Relaxed structures: Fm-3m Na2S(111) on P63/mmc MoTe2(0001)

4 cells of Na2S(111) on 7 of MoTe2(0001), with [1-10] along [5-4-10]; the film is strained by +2.4% and +2.4% in the plane and −1.4% along its normal. The learned potential PET-MAD placed the film on the substrate, for up to three pairs of terminations. DFT then relaxed up to 6 Å on each side of the interface, with the rest of the substrate held and the rest of the film rigid, and the same atoms of each slab alone.

The interface (28 Mo, 40 Na, 20 S and 56 Te atoms), relaxed in r2SCAN+rVV10:
144
Lattice="-1.7729 9.2123 0 -7.0916 -6.1415 0 0 0 57.6" pbc="T T F"
Te -7.097 -2.047 6.696
Te -3.551 -2.047 6.696
Te -5.324 1.024 6.696
Te -1.778 1.024 6.696
Te -7.097 4.094 6.696
Te -3.551 4.094 6.696
Te -1.778 7.165 6.696
Mo -7.099 -4.094 8.485
Mo -5.326 -1.023 8.485
Mo -1.78 -1.023 8.485
Mo -7.099 2.048 8.485
Mo -3.553 2.048 8.485
Mo -5.326 5.119 8.485
Mo -1.78 5.119 8.485
Te -7.098 -2.047 10.279
Te -3.552 -2.047 10.279
Te -5.325 1.023 10.279
Te -1.779 1.023 10.279
Te -7.098 4.094 10.279
Te -3.552 4.094 10.279
Te -1.779 7.165 10.279
Te -7.092 -4.094 13.757
Te -5.319 -1.024 13.757
Te -1.773 -1.024 13.757
Te -7.092 2.047 13.757
Te -3.546 2.047 13.757
Te -5.319 5.118 13.757
Te -1.773 5.118 13.757
Mo -7.092 -2.047 15.552
Mo -3.546 -2.047 15.552
Mo -5.319 1.024 15.552
Mo -1.773 1.024 15.552
Mo -7.092 4.094 15.552
Mo -3.546 4.094 15.552
Mo -1.773 7.165 15.552
Te -7.092 -4.094 17.348
Te -5.319 -1.024 17.348
Te -1.773 -1.024 17.348
Te -7.092 2.047 17.348
Te -3.546 2.047 17.348
Te -5.319 5.118 17.348
Te -1.773 5.118 17.348
Te -7.092 -2.047 20.877
Te -3.546 -2.047 20.877
Te -5.319 1.024 20.877
Te -1.773 1.024 20.877
Te -7.092 4.094 20.877
Te -3.546 4.094 20.877
Te -1.773 7.165 20.877
Mo -7.092 -4.094 22.672
Mo -5.319 -1.024 22.672
Mo -1.773 -1.024 22.672
Mo -7.092 2.047 22.672
Mo -3.546 2.047 22.672
Mo -5.319 5.118 22.672
Mo -1.773 5.118 22.672
Te -7.092 -2.047 24.467
Te -3.546 -2.047 24.467
Te -5.319 1.024 24.467
Te -1.773 1.024 24.467
Te -7.092 4.094 24.467
Te -3.546 4.094 24.467
Te -1.773 7.165 24.467
Te -7.088 -4.109 27.943
Te -5.315 -1.042 27.95
Te -1.772 -1.044 27.937
Te -7.085 2.034 27.939
Te -3.543 2.028 27.949
Te -5.314 5.104 27.948
Te -1.762 5.097 27.944
Mo -7.084 -2.068 29.745
Mo -3.541 -2.062 29.742
Mo -5.324 1.003 29.74
Mo -1.765 0.996 29.733
Mo -7.093 4.078 29.735
Mo -3.537 4.08 29.739
Mo -1.768 7.149 29.725
Te -7.094 -4.118 31.537
Te -5.311 -1.038 31.546
Te -1.759 -1.045 31.532
Te -7.094 2.033 31.527
Te -3.537 2.029 31.513
Te -5.316 5.093 31.526
Te -1.771 5.111 31.526
Na -7.485 -1.378 34.534
Na -8.381 3.233 34.526
Na -4.825 6.319 34.547
Na -3.957 1.698 34.651
S -5.712 -3.419 35.325
S -3.063 4.262 35.343
S -2.173 -0.339 35.357
S -6.613 1.175 35.35
Na -4.839 -0.876 36.277
Na -1.274 2.217 36.271
Na -5.73 3.756 36.27
Na -2.173 6.814 36.276
Na -5.719 -3.421 38.148
Na -3.063 4.258 38.148
Na -2.174 -0.346 38.156
Na -6.609 1.184 38.154
S -4.835 -0.863 39.044
S -1.287 2.212 39.042
S -5.722 3.744 39.041
S -2.176 6.816 39.046
Na -7.494 -1.373 39.954
Na -3.948 1.698 39.954
Na -8.38 3.233 39.954
Na -4.835 6.304 39.954
Na -4.834 -0.861 41.836
Na -1.288 2.209 41.836
Na -5.721 3.745 41.836
Na -2.175 6.815 41.836
S -7.494 -1.373 42.738
S -3.949 1.698 42.738
S -8.381 3.233 42.738
S -4.835 6.304 42.738
Na -5.721 -3.42 43.641
Na -2.175 -0.349 43.641
Na -6.607 1.186 43.641
Na -3.062 4.257 43.641
Na -7.493 -1.373 45.523
Na -3.948 1.698 45.523
Na -8.38 3.233 45.523
Na -4.834 6.304 45.523
S -5.721 -3.42 46.426
S -2.176 -0.349 46.426
S -6.608 1.186 46.426
S -3.062 4.257 46.426
Na -4.841 -0.865 47.325
Na -1.296 2.206 47.325
Na -5.728 3.741 47.325
Na -2.182 6.812 47.325
Na -5.711 -3.415 49.189
Na -2.165 -0.344 49.189
Na -6.598 1.191 49.189
Na -3.052 4.262 49.189
S -4.829 -0.862 50.139
S -1.283 2.209 50.139
S -5.716 3.745 50.139
S -2.17 6.815 50.139
Na -7.492 -1.373 50.941
Na -3.946 1.698 50.941
Na -8.378 3.233 50.941
Na -4.832 6.304 50.941

The strained slab of Fm-3m Na2S(111) alone (40 Na and 20 S atoms), relaxed in r2SCAN+rVV10:
60
Lattice="-1.7729 9.2123 0 -7.0916 -6.1415 0 0 0 30.24" pbc="T T F"
Na -7.496 -1.375 6.936
Na -3.949 1.695 6.942
Na -8.382 3.229 6.938
Na -4.832 6.301 6.937
S -5.722 -3.424 7.728
S -2.176 -0.354 7.734
S -6.606 1.184 7.731
S -3.06 4.255 7.733
Na -4.836 -0.869 8.666
Na -1.284 2.207 8.666
Na -5.717 3.74 8.663
Na -2.177 6.812 8.674
Na -5.722 -3.424 10.528
Na -2.178 -0.35 10.533
Na -6.612 1.183 10.533
Na -3.064 4.255 10.533
S -4.836 -0.863 11.433
S -1.288 2.208 11.432
S -5.721 3.743 11.431
S -2.175 6.814 11.434
Na -7.496 -1.375 12.318
Na -3.95 1.696 12.318
Na -8.382 3.231 12.318
Na -4.837 6.302 12.318
Na -4.836 -0.864 14.199
Na -1.29 2.207 14.199
Na -5.723 3.742 14.199
Na -2.177 6.813 14.199
S -7.497 -1.375 15.102
S -3.951 1.696 15.102
S -8.383 3.231 15.102
S -4.837 6.302 15.102
Na -5.723 -3.422 16.005
Na -2.177 -0.352 16.005
Na -6.61 1.184 16.005
Na -3.064 4.255 16.005
Na -7.495 -1.376 17.887
Na -3.95 1.695 17.887
Na -8.382 3.231 17.887
Na -4.836 6.301 17.887
S -5.724 -3.422 18.789
S -2.178 -0.352 18.789
S -6.61 1.184 18.789
S -3.064 4.255 18.789
Na -4.843 -0.867 19.689
Na -1.298 2.204 19.689
Na -5.73 3.739 19.689
Na -2.184 6.81 19.689
Na -5.713 -3.417 21.553
Na -2.167 -0.346 21.553
Na -6.6 1.189 21.553
Na -3.054 4.26 21.553
S -4.831 -0.864 22.503
S -1.286 2.207 22.503
S -5.718 3.742 22.503
S -2.172 6.813 22.503
Na -7.494 -1.375 23.304
Na -3.948 1.695 23.304
Na -8.38 3.231 23.304
Na -4.834 6.301 23.304
